Relaxed point defects in GeS (Ama2)

Each is one defect in a periodic cell, named by the atoms that it adds and removes. Nearby atoms may have rearranged, and its site needn't be the most stable one. Unless it was free, the lattice is the bulk crystal's, which may come from another functional.

One interstitial H atom (Ge24HS24, charge +1), loosely relaxed in r2SCAN+rVV10:
49
Lattice="0 -10.9634 0 -7.2781 -5.4817 6.503 -7.2781 -5.4817 -6.503" pbc="T T T"
S -6.367 -7.184 -4.387
S -8.168 -14.726 -4.314
Ge -8.194 -12.383 -3.832
Ge -4.55 -12.371 -3.781
Ge -10.011 -9.462 -3.837
Ge -6.396 -9.558 -3.688
S -10.017 -12.641 -2.252
S -11.833 -9.196 -2.257
S -6.383 -12.617 -2.174
S -2.719 -12.613 -2.17
S -8.216 -9.188 -2.178
S -4.556 -9.235 -2.116
Ge -9.963 -14.981 -1.731
Ge -6.364 -14.979 -1.652
Ge -2.745 -4.014 -1.653
Ge -11.833 -17.866 -1.632
Ge -8.208 -6.885 -1.579
Ge -4.553 -6.914 -1.568
H -11.818 -11.64 -0.214
S -11.831 -14.835 -0.075
S -8.209 -14.75 -0.064
S -0.897 -3.79 -0.067
S -13.632 -18.153 -0.009
S -10.032 -18.146 -0.01
S -6.389 -7.2 0.012
S -2.721 -7.202 0.016
S -4.554 -3.78 -0.026
Ge -8.163 -12.418 0.379
Ge -4.551 -12.404 0.42
Ge -0.935 -1.457 0.373
Ge -13.636 -20.483 0.606
Ge -10.027 -9.51 0.601
Ge -6.385 -9.54 0.587
Ge -2.717 -9.543 0.586
Ge -11.831 -12.798 0.811
S -6.397 -12.623 2.025
S -2.705 -12.624 2.021
S -10.014 -12.669 2.117
S -11.831 -9.221 2.217
S -8.216 -9.245 2.188
S -4.552 -9.246 2.155
Ge -4.549 -6.904 2.622
Ge -6.379 -14.944 2.667
Ge -8.186 -6.9 2.671
Ge -9.992 -15.043 2.819
S -8.172 -14.666 4.326
S -6.364 -7.16 4.25
Ge -6.418 -9.499 4.771
Ge -8.179 -12.365 4.932

One interstitial H atom (Ge24HS24, charge -1), loosely relaxed in r2SCAN+rVV10:
49
Lattice="0 -10.9634 0 -7.2781 -5.4817 6.503 -7.2781 -5.4817 -6.503" pbc="T T T"
S -8.176 -14.636 -4.676
S -6.405 -7.086 -4.259
Ge -4.579 -12.482 -3.79
Ge -8.177 -12.39 -3.819
Ge -9.985 -9.478 -3.832
Ge -6.363 -9.476 -3.84
H -8.182 -15.148 -2.388
S -9.93 -12.844 -2.225
S -6.427 -12.843 -2.231
S -2.745 -12.715 -2.219
S -11.775 -9.259 -2.188
S -8.176 -9.331 -2.176
S -4.577 -9.258 -2.192
Ge -11.75 -17.859 -1.701
Ge -4.6 -6.897 -1.71
Ge -9.729 -15.163 -1.571
Ge -6.633 -15.162 -1.565
Ge -8.172 -7.041 -1.611
Ge -2.755 -4.039 -1.445
S -13.607 -18.05 -0.15
S -2.744 -7.084 -0.156
S -9.999 -18.188 -0.01
S -6.348 -7.226 -0.016
S -4.474 -3.691 0.139
S -0.908 -3.654 0.075
S -11.893 -14.666 0.154
Ge -13.609 -20.391 0.339
S -8.181 -14.812 0.274
Ge -2.741 -9.424 0.337
Ge -8.175 -12.45 0.574
Ge -11.856 -12.38 0.588
Ge -4.498 -12.371 0.593
Ge -10.008 -9.55 0.556
Ge -6.344 -9.55 0.559
Ge -0.9 -1.327 0.624
S -11.86 -9.281 2.094
S -4.492 -9.282 2.095
S -10.009 -12.634 2.202
S -6.344 -12.636 2.204
S -2.673 -12.57 2.243
S -8.176 -9.274 2.163
Ge -10.028 -15 2.716
Ge -6.318 -15.003 2.717
Ge -8.177 -6.969 2.704
Ge -4.499 -7.002 2.724
S -8.172 -14.744 4.316
S -6.335 -7.239 4.289
Ge -8.172 -12.373 4.715
Ge -6.332 -9.524 5.065

One interstitial H atom (Ge24HS24, atomic moments summing to 0.6 μB), loosely relaxed in r2SCAN+rVV10:
49
Lattice="0 -10.9634 0 -7.2781 -5.4817 6.503 -7.2781 -5.4817 -6.503" pbc="T T T"
S -8.174 -14.646 -4.58
S -6.381 -7.145 -4.354
Ge -4.557 -12.452 -3.787
Ge -8.174 -12.386 -3.85
Ge -10.006 -9.508 -3.847
Ge -6.344 -9.516 -3.842
H -8.235 -15.423 -2.304
S -9.931 -12.78 -2.21
S -6.421 -12.777 -2.213
S -2.739 -12.69 -2.19
S -8.178 -9.402 -2.212
S -11.773 -9.226 -2.198
S -4.576 -9.233 -2.196
Ge -11.759 -17.854 -1.677
Ge -8.169 -7.104 -1.689
Ge -4.587 -6.899 -1.679
Ge -2.743 -4.057 -1.555
Ge -9.773 -15.02 -1.468
Ge -6.576 -15.036 -1.484
S -13.602 -18.085 -0.111
S -2.745 -7.123 -0.111
S -9.969 -18.146 -0.042
S -6.377 -7.19 -0.039
S -0.9 -3.73 0.015
S -11.837 -14.745 0.072
S -4.532 -3.783 0.057
S -8.173 -14.687 0.271
Ge -13.605 -20.424 0.416
Ge -2.749 -9.463 0.419
Ge -11.824 -12.42 0.541
Ge -4.532 -12.421 0.532
Ge -0.896 -1.402 0.524
Ge -8.174 -12.339 0.648
Ge -10.005 -9.506 0.566
Ge -6.353 -9.514 0.57
S -2.695 -12.622 2.14
S -11.847 -9.257 2.133
S -4.505 -9.259 2.134
S -10.03 -12.608 2.212
S -6.321 -12.614 2.207
S -8.178 -9.236 2.169
Ge -10.009 -14.975 2.739
Ge -6.341 -14.979 2.743
Ge -4.517 -6.973 2.717
Ge -8.177 -6.927 2.718
S -8.174 -14.735 4.337
S -6.337 -7.204 4.314
Ge -8.172 -12.393 4.785
Ge -6.337 -9.533 4.952
